Relaxed structures from a DFT study of a Si vacancy near the interface of SiO2 on 4H-SiC(11-20)

They can include metastable forms and reference structures, such as a clean host or a free molecule. Learned potentials proposed many of the starting structures, and made any amorphous part.

A periodic cell (C80H4O57Si105), relaxed in r2SCAN:
246
Lattice="10.6618 0 0 0 10.0772 0 0.455 0.5969 26.1351" pbc="T T T"
Si 2.689 0.086 0.629
C 2.803 2.022 0.595
C 8.126 2.063 0.553
C 6.486 9.506 0.574
Si 8.217 0.101 0.695
Si 4.599 5.178 0.73
C 4.595 7.07 0.678
Si 6.411 7.637 0.663
Si 1.01 2.55 0.768
Si 6.365 2.722 0.787
C 0.956 4.441 0.787
C 6.382 4.621 0.845
Si 9.993 5.297 0.805
O 10.325 6.904 0.774
Si 1.115 7.677 0.781
C 0.998 9.459 0.794
Si 5.456 0.134 2.136
Si 9.028 2.681 2.128
Si 3.684 2.639 2.171
C 3.691 4.532 2.238
Si 3.698 7.704 2.232
C 3.681 9.599 2.187
Si 0.131 10.104 2.236
C 0.09 1.954 2.258
C 5.459 2.024 2.25
C 9.047 4.582 2.256
Si 1.914 5.151 2.268
Si 7.31 5.234 2.333
C 1.949 7.027 2.307
C 7.47 7.187 2.287
C 8.991 9.363 2.307
C 8.787 7.883 2.633
C 9.742 7.204 3.631
Si 2.793 0.15 3.74
C 2.776 2.05 3.736
C 8.132 2.046 3.707
C 6.338 9.608 3.736
Si 8.105 0.153 3.79
Si 0.983 2.652 3.775
Si 6.345 2.663 3.772
C 0.986 4.567 3.8
C 6.361 4.567 3.812
Si 4.575 5.178 3.772
Si 9.866 5.222 3.773
C 4.606 7.079 3.757
Si 0.989 7.733 3.752
Si 6.356 7.742 3.806
C 1.02 9.595 3.812
Si 0.127 0.157 5.326
Si 5.441 0.163 5.292
C 0.115 2.048 5.326
C 5.45 2.056 5.311
Si 3.666 2.674 5.285
Si 9.008 2.678 5.285
C 3.672 4.565 5.31
C 9.003 4.579 5.317
Si 1.89 5.19 5.32
Si 7.224 5.197 5.346
C 1.867 7.084 5.302
C 7.223 7.097 5.33
Si 3.668 7.713 5.289
Si 8.972 7.749 5.332
C 3.673 9.602 5.294
C 8.996 9.621 5.325
Si 2.783 0.158 6.84
C 2.783 2.053 6.833
C 8.111 2.066 6.835
C 4.549 7.092 6.834
C 9.898 7.094 6.827
C 6.333 9.611 6.838
Si 8.108 0.173 6.857
Si 1.005 2.677 6.861
Si 6.331 2.681 6.856
C 1.01 4.566 6.865
C 6.334 4.569 6.87
Si 4.556 5.196 6.851
Si 9.898 5.195 6.852
Si 1.013 7.72 6.852
Si 6.325 7.723 6.857
C 1.005 9.607 6.866
C 5.444 2.057 8.396
C 10.775 2.059 8.406
Si 3.666 2.677 8.377
Si 9 2.685 8.386
C 3.674 4.566 8.391
C 9.007 4.574 8.387
Si 1.899 5.198 8.401
Si 7.229 5.201 8.399
C 1.898 7.095 8.39
C 7.229 7.097 8.382
Si 3.673 7.718 8.377
Si 9.004 7.725 8.381
C 3.668 9.606 8.382
C 8.998 9.612 8.387
Si 5.443 10.24 8.385
Si 10.778 10.242 8.401
C 2.774 2.052 9.908
C 8.107 2.06 9.924
Si 6.33 2.681 9.942
C 1.015 4.571 9.943
C 6.346 4.57 9.937
Si 4.569 5.197 9.929
Si 9.903 5.203 9.922
C 4.574 7.091 9.901
C 9.905 7.098 9.913
Si 1.016 7.724 9.931
Si 6.349 7.722 9.921
C 0.999 9.615 9.94
C 6.331 9.612 9.924
Si 2.777 10.236 9.924
Si 8.109 10.241 9.926
Si 1 2.683 9.954
Si 3.655 2.674 11.442
C 7.265 7.099 11.447
Si 3.69 7.707 11.435
C 5.431 2.061 11.487
C 10.761 2.075 11.516
Si 8.99 2.686 11.465
C 3.683 4.557 11.466
C 9.022 4.575 11.456
Si 1.917 5.204 11.482
Si 7.243 5.202 11.469
C 1.914 7.098 11.461
Si 9.036 7.73 11.46
C 3.665 9.597 11.462
C 8.994 9.617 11.46
Si 5.429 10.246 11.465
Si 10.77 10.252 11.484
C 2.725 2.03 12.923
C 4.636 7.031 12.908
C 8.071 2.043 12.995
Si 6.318 2.683 13.046
C 6.367 4.566 13.023
Si 4.585 5.154 13.013
Si 9.94 5.227 12.973
C 9.942 7.109 13.003
Si 1.062 7.739 13.018
Si 6.371 7.734 12.962
C 0.987 9.615 13.018
C 6.293 9.625 12.996
Si 2.754 10.227 13
Si 8.071 10.222 12.995
Si 1.007 2.72 13.071
C 1.07 4.618 13.055
Si 8.961 2.728 14.442
Si 3.848 7.675 14.412
Si 3.556 2.59 14.451
C 9.027 4.607 14.479
Si 7.279 5.296 14.5
C 2.063 7.202 14.542
C 7.252 7.156 14.507
Si 9.01 7.697 14.533
C 3.711 9.517 14.491
C 8.976 9.553 14.475
Si 10.685 10.213 14.521
C 5.344 2.034 14.576
C 10.704 2.032 14.592
C 3.714 4.494 14.6
Si 1.981 5.322 14.61
Si 5.438 10.216 14.594
H 8.485 9.928 15.381
H 2.853 2.076 15.642
O 4.754 7.256 15.746
O 0.949 5.046 15.836
O 3.05 9.474 15.817
O 6.191 9.46 15.847
O 5.454 2.688 15.891
O 6.433 4.996 15.863
Si 10.003 5.305 15.923
O 9.694 6.917 15.855
O 0.549 9.464 15.873
O 8.423 2.336 15.957
O 0.312 2.424 16.002
Si 4.982 4.283 16.001
Si 6.292 7.812 15.99
Si 1.772 8.404 15.975
Si 9.651 2.793 16.947
O 9.579 4.415 17.223
O 4.37 4.635 17.437
O 6.954 7.477 17.438
O 1.648 7.611 17.364
O 9.626 2.039 18.336
Si 7.197 8.121 18.927
Si 4.577 4.34 19.005
Si 1.733 7.847 18.96
O 8.625 8.901 18.96
O 3.305 8.125 19.205
O 5.885 9.044 19.151
O 3.986 2.898 19.335
O 6.144 4.352 19.377
O 0.632 8.972 19.351
O 3.82 10.504 19.625
Si 9.306 2.124 19.917
O 3.797 5.433 19.876
O 1.422 6.538 19.866
Si 4.438 9.06 19.861
Si 9.835 9.233 20.015
O 1.724 1.988 20.226
O 7.76 2.462 20.19
O 7.263 7.09 20.163
Si 3.321 1.783 20.26
O 9.687 0.685 20.494
O 10.189 3.251 20.661
Si 6.883 3.719 20.675
Si 2.507 5.757 20.792
Si 1.008 3.02 21.248
O 1.801 4.42 21.332
O 7.771 4.869 21.359
O 9.715 8.397 21.376
O 4.612 8.667 21.417
Si 7.239 6.368 21.615
O 3.711 1.815 21.826
O 5.8 3.282 21.771
O 3.062 6.624 22.047
O 5.711 6.387 22.167
Si 4.457 7.385 22.392
Si 5.009 2.221 22.678
O 1.008 2.373 22.731
O 8.177 6.99 22.778
Si 9.055 8.353 22.857
O 5.923 0.934 22.957
O 8.014 9.572 23.13
Si 7.211 0.661 23.891
O 8.101 2.025 23.921
O 4.483 7.902 23.919
O 10.207 8.394 23.976
O 4.569 2.871 24.076
Si 0.879 3.137 24.14
O 10.061 3.791 24.084
O 2.256 4.005 24.334
O 7.641 4.553 24.488
Si 10.813 9.845 24.632
Si 8.675 3.275 24.769
Si 3.646 3.628 25.146
Si 3.996 8.346 25.38
O 6.521 10.454 25.358
Si 7.821 5.808 25.527
O 7.469 7.417 25.478
O 3.873 9.974 25.506
O 9.425 10.192 25.539
O 0.777 2.418 25.594
O 4.345 5.051 25.564
O 2.491 7.749 25.649
H 6.049 2.924 25.745
O 9.429 5.735 25.71
H 1.924 5.431 26.041

A periodic cell (C80H4O57Si105, charge -1, net moment 3 μB), relaxed in r2SCAN:
246
Lattice="10.6618 0 0 0 10.0772 0 0.455 0.5969 26.1351" pbc="T T T"
Si 2.672 0.072 0.588
C 2.773 2 0.576
C 8.09 2.093 0.56
C 0.892 9.389 0.616
C 6.462 9.502 0.565
Si 4.576 5.169 0.735
O 10.322 6.862 0.704
C 4.577 7.061 0.68
Si 6.401 7.622 0.684
Si 8.161 0.149 0.766
Si 0.986 2.544 0.759
Si 6.328 2.727 0.788
C 0.924 4.423 0.764
C 6.348 4.611 0.836
Si 9.952 5.267 0.81
Si 1.12 7.576 0.762
Si 5.414 0.124 2.127
Si 8.991 2.688 2.145
C 0.06 1.934 2.224
C 5.428 2.016 2.242
Si 3.655 2.628 2.175
C 3.66 4.519 2.227
Si 3.676 7.687 2.237
C 3.616 9.583 2.152
Si 0.048 10.088 2.193
C 9.017 4.585 2.26
Si 1.885 5.12 2.263
Si 7.269 5.248 2.329
C 1.924 7.011 2.292
C 7.382 7.169 2.286
C 8.938 9.412 2.313
C 8.734 7.881 2.645
Si 2.752 0.137 3.724
C 2.75 2.031 3.727
C 8.096 2.052 3.71
C 9.728 7.18 3.661
Si 0.933 7.699 3.745
C 0.984 9.572 3.741
C 6.289 9.603 3.72
Si 8.071 0.151 3.778
Si 0.96 2.638 3.759
Si 6.318 2.667 3.778
C 0.961 4.543 3.784
C 6.326 4.566 3.801
Si 4.546 5.176 3.771
Si 9.848 5.235 3.78
C 4.556 7.075 3.762
Si 6.325 7.727 3.778
Si 10.748 0.142 5.291
Si 5.41 0.155 5.281
C 5.42 2.048 5.305
C 10.75 2.037 5.306
Si 3.642 2.666 5.28
Si 8.974 2.682 5.281
C 3.644 4.555 5.303
C 8.98 4.575 5.312
Si 1.859 5.181 5.312
Si 7.2 5.191 5.336
C 1.83 7.073 5.29
C 7.189 7.091 5.319
Si 3.629 7.703 5.284
Si 8.953 7.733 5.308
C 3.636 9.593 5.278
C 8.962 9.614 5.315
Si 8.081 0.165 6.845
C 2.758 2.046 6.825
C 8.087 2.058 6.833
Si 6.31 2.677 6.844
Si 4.532 5.192 6.846
Si 9.873 5.196 6.841
C 4.518 7.087 6.827
C 9.861 7.091 6.835
Si 0.973 7.71 6.838
Si 6.298 7.718 6.843
C 0.977 9.599 6.835
C 6.304 9.606 6.828
Si 2.755 10.23 6.826
Si 0.98 2.671 6.85
C 0.984 4.558 6.855
C 6.309 4.564 6.863
C 5.424 2.052 8.391
C 10.753 2.052 8.396
Si 3.643 2.674 8.37
Si 8.979 2.681 8.375
C 3.653 4.561 8.386
C 8.986 4.569 8.382
Si 1.878 5.189 8.389
Si 7.207 5.2 8.391
C 1.871 7.088 8.379
C 7.202 7.093 8.377
Si 3.647 7.713 8.369
Si 8.979 7.718 8.375
C 3.644 9.601 8.372
C 8.976 9.607 8.382
Si 5.42 10.233 8.373
Si 10.754 10.236 8.383
C 2.757 2.046 9.906
C 8.09 2.057 9.92
Si 0.983 2.68 9.939
Si 6.313 2.679 9.934
C 0.997 4.568 9.938
C 6.33 4.566 9.933
Si 4.553 5.192 9.918
Si 9.882 5.2 9.913
C 4.551 7.087 9.898
C 9.883 7.095 9.912
Si 0.996 7.719 9.92
Si 6.326 7.72 9.91
C 0.981 9.61 9.927
C 6.312 9.609 9.919
Si 2.758 10.23 9.913
Si 8.092 10.24 9.916
Si 3.642 2.672 11.434
C 7.248 7.097 11.443
Si 3.673 7.705 11.429
C 5.417 2.059 11.484
C 10.748 2.072 11.512
Si 8.976 2.685 11.456
C 3.669 4.555 11.464
C 9.009 4.572 11.454
Si 1.902 5.203 11.473
Si 7.231 5.198 11.458
C 1.898 7.096 11.457
Si 9.02 7.729 11.453
C 3.651 9.595 11.46
C 8.979 9.614 11.456
Si 5.415 10.245 11.46
Si 10.756 10.249 11.471
C 2.714 2.03 12.924
C 4.625 7.031 12.911
C 8.058 2.04 12.991
Si 6.305 2.683 13.036
C 6.356 4.566 13.022
Si 4.573 5.154 13.007
Si 9.932 5.225 12.962
C 9.932 7.108 13.001
Si 1.052 7.738 13.011
Si 6.363 7.734 12.958
C 0.978 9.614 13.014
C 6.284 9.623 12.996
Si 2.748 10.227 12.996
Si 8.062 10.219 12.988
Si 0.995 2.72 13.064
C 1.063 4.616 13.054
Si 3.546 2.591 14.447
Si 8.95 2.728 14.429
Si 3.851 7.675 14.419
C 9.022 4.608 14.474
Si 7.274 5.299 14.49
C 2.06 7.204 14.546
C 7.247 7.16 14.511
Si 9.005 7.699 14.523
C 3.706 9.517 14.493
C 8.971 9.554 14.473
Si 10.679 10.211 14.516
C 5.335 2.035 14.571
C 10.692 2.03 14.59
C 3.71 4.496 14.608
Si 1.975 5.321 14.603
Si 5.433 10.218 14.586
H 8.48 9.93 15.378
H 2.851 2.08 15.645
O 0.943 5.049 15.836
O 4.766 7.269 15.763
O 3.047 9.476 15.824
O 8.407 2.345 15.95
O 5.459 2.688 15.889
O 6.441 5 15.863
Si 9.997 5.31 15.91
O 9.691 6.922 15.852
O 0.544 9.462 15.875
O 6.19 9.474 15.852
O 0.298 2.424 16.006
Si 4.992 4.282 15.994
Si 6.308 7.829 16
Si 1.77 8.406 15.972
Si 9.633 2.807 16.933
O 9.57 4.427 17.218
O 1.674 7.625 17.38
O 4.432 4.632 17.458
O 7.006 7.534 17.46
O 9.584 2.062 18.331
Si 4.674 4.332 19.015
Si 1.83 7.864 18.966
Si 7.3 8.158 18.952
O 8.744 8.921 19.014
O 3.424 8.096 19.165
O 5.99 9.087 19.206
O 4.154 2.857 19.332
O 6.231 4.411 19.428
O 0.76 9.016 19.383
O 3.827 10.477 19.621
Si 9.346 2.173 19.919
O 3.845 5.381 19.891
O 1.518 6.578 19.911
Si 4.514 9.062 19.857
Si 9.965 9.287 20.052
Si 3.408 1.788 20.247
O 1.819 2.056 20.21
O 7.401 7.138 20.204
O 7.818 2.509 20.281
O 9.783 0.747 20.494
O 10.267 3.305 20.611
Si 6.955 3.788 20.744
Si 2.588 5.759 20.821
Si 1.064 3.049 21.239
O 1.841 4.453 21.386
O 7.872 4.923 21.418
O 4.658 8.68 21.418
O 9.926 8.52 21.464
Si 7.418 6.45 21.677
O 3.796 1.816 21.811
O 5.851 3.359 21.828
O 3.204 6.591 22.068
O 5.892 6.494 22.238
Si 4.568 7.407 22.411
Si 5.074 2.24 22.686
O 1 2.369 22.715
O 8.42 7.063 22.804
O 6.01 0.957 22.923
Si 9.258 8.464 22.943
O 8.136 9.608 23.184
Si 7.271 0.686 23.902
O 8.137 2.061 23.92
O 4.535 7.928 23.927
O 4.564 2.84 24.08
Si 0.875 3.159 24.12
O 10.066 3.822 24.085
O 10.439 8.611 24.068
O 2.26 4.001 24.313
O 7.624 4.574 24.463
Si 8.672 3.316 24.788
Si 10.908 9.922 25.048
Si 3.642 3.614 25.144
O 6.535 10.459 25.334
Si 4.015 8.33 25.387
Si 7.781 5.811 25.532
O 7.446 7.421 25.462
O 3.855 9.963 25.468
O 0.777 2.39 25.554
O 4.327 5.041 25.554
O 2.503 7.721 25.608
O 9.421 10.319 25.583
H 6.032 2.916 25.737
O 9.39 5.715 25.709
H 1.885 5.419 26.018

A periodic cell (C80H4O57Si105, charge -1, net moment 3 μB), relaxed in r2SCAN:
246
Lattice="10.6618 0 0 0 10.0772 0 0.455 0.5969 26.1351" pbc="T T T"
Si 7.304 0.229 0.377
C 7.988 2.113 0.421
Si 2.812 0.152 0.633
C 2.816 2.076 0.585
Si 4.579 5.219 0.724
C 4.583 7.098 0.665
Si 6.423 7.666 0.683
Si 0.999 2.601 0.764
Si 6.289 2.814 0.776
C 0.914 4.517 0.79
C 6.343 4.667 0.832
C 1.086 9.498 0.768
Si 9.896 5.354 0.854
C 9.968 7.236 0.996
Si 1.158 7.664 0.951
Si 8.966 2.632 2.067
Si 0.127 0.078 2.24
Si 5.571 0.127 2.188
C 0.074 1.977 2.236
Si 3.697 2.662 2.187
C 3.691 4.549 2.234
C 3.709 9.63 2.189
C 5.455 2.059 2.264
C 9.016 4.532 2.266
Si 1.92 5.155 2.285
Si 7.299 5.25 2.317
C 7.502 7.16 2.255
Si 3.766 7.733 2.25
C 9.118 7.722 2.329
C 2.022 7.025 2.392
C 9.156 9.262 2.484
Si 2.827 0.158 3.737
C 2.781 2.049 3.732
C 8.135 2.005 3.681
C 9.857 7.111 3.676
Si 6.437 7.734 3.742
Si 8.125 0.098 3.764
Si 0.989 2.643 3.771
Si 6.359 2.66 3.769
C 1.009 4.534 3.804
C 6.37 4.565 3.809
Si 4.595 5.189 3.77
Si 9.896 5.178 3.774
C 4.658 7.086 3.761
Si 1.025 7.702 3.809
C 1.059 9.585 3.789
C 6.37 9.6 3.791
Si 0.142 0.133 5.314
Si 5.477 0.152 5.301
C 0.127 2.027 5.319
C 5.463 2.047 5.312
Si 9.015 2.65 5.259
Si 3.684 2.668 5.279
C 9.02 4.547 5.317
C 3.692 4.559 5.308
Si 1.913 5.177 5.323
Si 7.248 5.194 5.332
C 1.919 7.071 5.336
C 7.26 7.085 5.323
Si 3.715 7.707 5.289
Si 9.024 7.71 5.287
C 3.701 9.597 5.296
C 9.028 9.594 5.332
C 2.798 2.041 6.828
C 8.126 2.044 6.825
Si 1.02 2.661 6.85
Si 6.349 2.668 6.845
Si 4.581 5.189 6.844
Si 9.914 5.179 6.844
C 4.585 7.082 6.838
C 9.922 7.075 6.83
Si 6.361 7.712 6.841
Si 2.804 10.221 6.831
Si 8.127 10.226 6.843
C 1.027 4.548 6.865
C 6.356 4.557 6.866
Si 1.035 7.705 6.856
C 1.029 9.592 6.86
C 6.352 9.596 6.853
C 5.46 2.044 8.394
C 10.79 2.044 8.402
Si 3.683 2.665 8.367
Si 9.014 2.668 8.37
C 3.693 4.555 8.387
C 9.024 4.557 8.386
Si 1.918 5.186 8.395
Si 7.248 5.19 8.389
C 1.921 7.082 8.399
C 7.253 7.083 8.383
Si 3.698 7.708 8.368
Si 9.028 7.707 8.37
C 3.687 9.595 8.382
C 9.018 9.597 8.388
Si 5.463 10.224 8.383
Si 10.795 10.226 8.388
C 2.789 2.041 9.904
C 8.122 2.046 9.919
Si 1.014 2.671 9.944
Si 6.345 2.669 9.932
C 1.031 4.558 9.942
C 6.362 4.558 9.935
Si 4.586 5.186 9.92
Si 9.918 5.19 9.913
C 4.593 7.08 9.902
C 9.924 7.085 9.915
Si 1.034 7.711 9.926
Si 6.369 7.711 9.911
C 1.015 9.603 9.938
C 6.349 9.6 9.929
Si 2.793 10.224 9.913
Si 8.126 10.226 9.917
Si 3.668 2.664 11.432
C 7.281 7.089 11.448
Si 3.706 7.698 11.428
C 5.445 2.052 11.484
C 10.774 2.065 11.516
Si 9.003 2.675 11.455
C 3.698 4.547 11.462
C 9.036 4.564 11.454
Si 1.931 5.194 11.475
Si 7.258 5.193 11.462
C 1.931 7.088 11.464
Si 9.052 7.72 11.452
C 3.679 9.588 11.46
C 9.009 9.606 11.46
Si 5.445 10.236 11.457
Si 10.784 10.241 11.475
C 2.735 2.022 12.919
C 4.651 7.024 12.908
C 8.084 2.034 12.993
Si 6.33 2.676 13.038
C 6.38 4.559 13.023
Si 4.598 5.147 13.002
Si 9.951 5.218 12.967
C 9.956 7.1 13.004
Si 1.076 7.73 13.013
Si 6.386 7.727 12.957
C 1 9.607 13.017
C 6.306 9.617 12.995
Si 2.767 10.218 12.991
Si 8.086 10.213 12.988
Si 1.017 2.712 13.067
C 1.082 4.609 13.053
Si 3.566 2.584 14.441
Si 8.969 2.721 14.439
Si 3.862 7.669 14.407
C 9.037 4.6 14.479
Si 7.286 5.291 14.499
C 2.077 7.196 14.543
C 7.264 7.152 14.511
Si 9.024 7.69 14.527
C 3.723 9.511 14.486
C 8.989 9.545 14.472
Si 10.697 10.206 14.516
C 5.354 2.031 14.57
C 10.712 2.025 14.598
C 3.724 4.489 14.589
Si 1.991 5.315 14.602
Si 5.449 10.214 14.582
H 8.497 9.921 15.377
H 2.865 2.077 15.636
O 4.767 7.26 15.749
O 0.961 5.037 15.833
O 3.06 9.473 15.813
O 6.202 9.467 15.843
O 5.464 2.688 15.886
O 6.437 4.999 15.866
Si 10.015 5.299 15.916
O 9.706 6.911 15.855
O 0.56 9.46 15.873
O 8.425 2.334 15.957
O 0.312 2.41 16.018
Si 4.985 4.282 15.988
Si 6.304 7.821 15.984
Si 1.784 8.403 15.966
Si 9.646 2.793 16.951
O 9.588 4.416 17.222
O 4.346 4.634 17.417
O 6.959 7.519 17.447
O 1.659 7.619 17.363
O 9.586 2.062 18.357
Si 7.172 8.148 18.942
Si 4.56 4.309 18.977
Si 1.744 7.829 18.959
O 8.634 8.859 19.056
O 3.324 8.079 19.215
O 5.873 9.102 19.158
O 3.986 2.848 19.273
O 6.138 4.346 19.315
O 0.651 8.96 19.371
O 3.726 10.468 19.647
O 1.412 6.505 19.837
Si 9.274 2.131 19.941
O 3.767 5.36 19.887
Si 4.423 9.057 19.873
Si 9.87 9.226 20.07
Si 3.281 1.786 20.236
O 1.686 2.014 20.225
O 7.728 2.475 20.23
O 7.15 7.096 20.154
O 9.674 0.687 20.499
O 10.155 3.245 20.703
Si 6.856 3.763 20.651
Si 2.479 5.728 20.788
Si 0.973 3.007 21.291
O 7.742 4.916 21.334
O 1.753 4.418 21.369
O 4.603 8.665 21.428
O 9.861 8.44 21.48
Si 7.171 6.398 21.615
O 5.7 3.421 21.708
O 3.675 1.863 21.798
O 3.022 6.63 22.02
O 5.661 6.388 22.202
Si 4.405 7.389 22.41
Si 4.98 2.311 22.616
O 5.986 1.065 22.743
O 8.114 7.093 22.716
O 0.979 2.344 22.771
Si 9.031 8.411 22.874
O 8.089 9.708 23.026
Si 7.295 0.876 23.663
O 8.24 2.195 23.657
O 4.37 7.907 23.927
O 4.563 2.891 24.046
O 10.105 3.906 24.082
O 10.018 8.314 24.149
Si 0.88 3.179 24.158
O 2.27 4.025 24.319
O 7.61 4.635 24.404
Si 8.675 3.382 24.695
Si 3.664 3.667 25.141
O 6.766 0.724 25.18
O 7.433 7.428 25.428
Si 3.957 8.354 25.417
O 4.33 5.107 25.535
Si 7.776 5.832 25.514
O 3.911 9.999 25.486
O 0.774 2.442 25.596
Si 10.16 8.966 25.633
O 0.864 9.906 25.597
O 9.386 5.71 25.711
O 2.455 7.75 25.748
H 5.909 3.032 25.773
O 9.012 10.036 25.918
H 1.887 5.498 26.043

A periodic cell (C80H4O57Si105, charge -2, net moment 2 μB), relaxed in r2SCAN:
246
Lattice="10.6618 0 0 0 10.0772 0 0.455 0.5969 26.1351" pbc="T T T"
Si 2.687 0.077 0.635
C 2.8 2.019 0.601
C 8.123 2.073 0.56
C 6.498 9.499 0.583
Si 8.23 0.104 0.721
Si 4.599 5.177 0.743
O 10.343 6.891 0.733
C 4.599 7.068 0.685
Si 6.426 7.622 0.689
Si 1.01 2.558 0.786
Si 6.361 2.719 0.799
C 0.955 4.44 0.793
C 6.374 4.609 0.85
Si 9.989 5.299 0.818
Si 1.119 7.669 0.776
C 0.986 9.454 0.756
Si 5.459 0.128 2.146
Si 9.023 2.692 2.147
Si 3.685 2.638 2.185
C 3.688 4.53 2.244
Si 3.696 7.702 2.246
C 3.676 9.598 2.187
Si 0.108 10.101 2.22
C 0.088 1.958 2.261
C 5.458 2.022 2.258
C 9.044 4.595 2.266
Si 1.911 5.152 2.277
Si 7.3 5.253 2.337
C 1.948 7.028 2.303
C 7.412 7.177 2.298
C 8.981 9.419 2.317
C 8.767 7.895 2.662
Si 2.785 0.143 3.742
C 2.775 2.045 3.742
C 8.124 2.061 3.722
C 9.76 7.192 3.677
C 6.332 9.612 3.739
Si 8.111 0.156 3.777
Si 0.982 2.651 3.782
Si 6.345 2.672 3.783
C 0.989 4.559 3.805
C 6.355 4.572 3.815
Si 4.573 5.186 3.782
Si 9.875 5.244 3.783
C 4.589 7.083 3.773
Si 0.97 7.719 3.753
Si 6.358 7.736 3.787
C 1.014 9.591 3.796
Si 0.118 0.152 5.318
Si 5.441 0.162 5.293
C 0.112 2.048 5.33
C 5.446 2.057 5.318
Si 3.666 2.675 5.291
Si 9.003 2.688 5.29
C 3.671 4.564 5.315
C 9.005 4.584 5.324
Si 1.889 5.192 5.326
Si 7.226 5.206 5.347
C 1.86 7.084 5.308
C 7.219 7.1 5.331
Si 3.658 7.713 5.294
Si 8.982 7.745 5.319
C 3.668 9.602 5.297
C 8.994 9.624 5.327
Si 2.783 0.159 6.84
C 2.78 2.054 6.839
C 8.108 2.066 6.843
C 4.547 7.095 6.839
C 9.89 7.098 6.847
C 6.332 9.614 6.84
Si 8.108 0.168 6.852
Si 1.002 2.68 6.863
Si 6.33 2.683 6.858
C 1.011 4.567 6.869
C 6.333 4.571 6.874
Si 4.556 5.2 6.854
Si 9.896 5.204 6.855
Si 1.002 7.72 6.852
Si 6.329 7.727 6.851
C 1.003 9.608 6.863
C 5.443 2.058 8.401
C 10.773 2.061 8.411
Si 3.665 2.679 8.381
Si 8.999 2.688 8.386
C 3.674 4.568 8.396
C 9.009 4.576 8.391
Si 1.9 5.202 8.4
Si 7.232 5.207 8.4
C 1.895 7.096 8.391
C 7.226 7.1 8.386
Si 3.67 7.723 8.38
Si 9.001 7.728 8.383
C 3.67 9.609 8.382
C 8.998 9.615 8.393
Si 5.442 10.241 8.38
Si 10.775 10.244 8.402
C 2.773 2.05 9.915
C 8.106 2.063 9.931
Si 6.33 2.685 9.941
C 1.016 4.573 9.948
C 6.353 4.572 9.939
Si 4.574 5.198 9.927
Si 9.901 5.208 9.92
C 4.575 7.091 9.903
C 9.906 7.102 9.921
Si 1.021 7.727 9.929
Si 6.348 7.726 9.916
C 1.002 9.616 9.939
C 6.331 9.616 9.928
Si 2.779 10.229 9.922
Si 8.113 10.245 9.925
Si 1 2.685 9.953
Si 3.659 2.678 11.44
C 7.266 7.101 11.445
Si 3.689 7.713 11.427
C 5.432 2.066 11.491
C 10.763 2.078 11.522
Si 8.992 2.689 11.465
C 3.687 4.56 11.467
C 9.026 4.577 11.461
Si 1.922 5.209 11.48
Si 7.249 5.207 11.461
C 1.915 7.1 11.465
Si 9.035 7.737 11.461
C 3.667 9.6 11.469
C 8.998 9.62 11.462
Si 5.43 10.252 11.473
Si 10.77 10.256 11.473
C 2.727 2.035 12.928
C 4.642 7.037 12.907
C 8.07 2.042 12.999
Si 6.317 2.685 13.045
C 6.371 4.568 13.024
Si 4.589 5.16 13.006
Si 9.946 5.229 12.97
C 9.946 7.112 13.007
Si 1.065 7.744 13.012
Si 6.385 7.74 12.956
C 0.993 9.62 13.017
C 6.304 9.625 13.001
Si 2.767 10.233 13.002
Si 8.078 10.217 12.994
Si 1.009 2.725 13.069
C 1.078 4.622 13.059
Si 3.561 2.595 14.447
Si 8.962 2.731 14.435
Si 3.857 7.681 14.408
C 9.034 4.611 14.481
Si 7.284 5.299 14.493
C 2.071 7.208 14.544
C 7.258 7.157 14.51
Si 9.015 7.703 14.526
C 3.718 9.523 14.498
C 8.986 9.559 14.482
Si 10.694 10.216 14.515
C 5.346 2.035 14.574
C 10.706 2.035 14.594
C 3.722 4.499 14.603
Si 1.989 5.327 14.602
Si 5.443 10.222 14.583
H 8.499 9.937 15.388
H 2.86 2.09 15.644
O 4.764 7.26 15.749
O 0.957 5.054 15.837
O 3.065 9.467 15.837
O 6.197 9.465 15.85
O 5.458 2.691 15.9
O 6.444 4.999 15.865
Si 10.011 5.312 15.914
O 9.699 6.923 15.858
O 0.562 9.474 15.875
O 8.426 2.347 15.959
O 0.318 2.425 16.009
Si 4.992 4.286 15.992
Si 6.302 7.82 15.982
Si 1.78 8.409 15.968
Si 9.656 2.805 16.939
O 9.591 4.426 17.224
O 4.393 4.644 17.439
O 6.968 7.493 17.44
O 1.652 7.621 17.368
O 9.621 2.054 18.335
Si 7.222 8.129 18.925
Si 4.602 4.359 19.004
Si 1.751 7.869 18.956
O 8.648 8.915 18.974
O 3.323 8.159 19.195
O 5.913 9.053 19.167
O 3.995 2.93 19.354
O 6.166 4.358 19.388
O 0.654 8.993 19.356
O 3.862 0.455 19.62
Si 9.323 2.145 19.916
O 3.831 5.469 19.865
O 1.451 6.564 19.873
Si 4.46 9.08 19.863
Si 9.859 9.252 20.029
O 1.746 1.99 20.23
O 7.781 2.479 20.213
O 7.297 7.093 20.158
Si 3.346 1.799 20.27
O 9.71 0.708 20.494
O 10.219 3.276 20.64
Si 6.898 3.734 20.697
Si 2.541 5.776 20.787
Si 1.031 3.035 21.244
O 1.839 4.43 21.304
O 7.789 4.885 21.371
O 9.757 8.426 21.394
O 4.616 8.685 21.419
Si 7.275 6.392 21.624
O 3.736 1.817 21.832
O 5.809 3.295 21.784
O 3.094 6.631 22.049
O 5.744 6.421 22.164
Si 4.481 7.406 22.405
Si 5.028 2.225 22.698
O 1.022 2.399 22.721
O 8.224 7.013 22.77
Si 9.099 8.381 22.887
O 5.947 0.941 22.961
O 8.036 9.587 23.123
Si 7.236 0.667 23.91
O 8.101 2.044 23.921
O 4.503 7.919 23.925
O 10.243 8.42 24.004
O 4.569 2.876 24.083
O 10.06 3.785 24.079
Si 0.879 3.136 24.151
O 2.261 4 24.332
O 7.643 4.561 24.485
Si 10.846 9.904 24.671
Si 8.677 3.284 24.792
Si 3.645 3.627 25.165
Si 4.012 8.349 25.399
O 6.537 10.442 25.358
Si 7.815 5.804 25.545
O 7.462 7.41 25.471
O 3.886 9.979 25.506
O 9.427 10.232 25.533
O 0.775 2.431 25.605
O 4.342 5.053 25.567
O 2.506 7.752 25.638
O 9.424 5.716 25.721
H 6.05 2.914 25.755
H 1.922 5.436 26.05
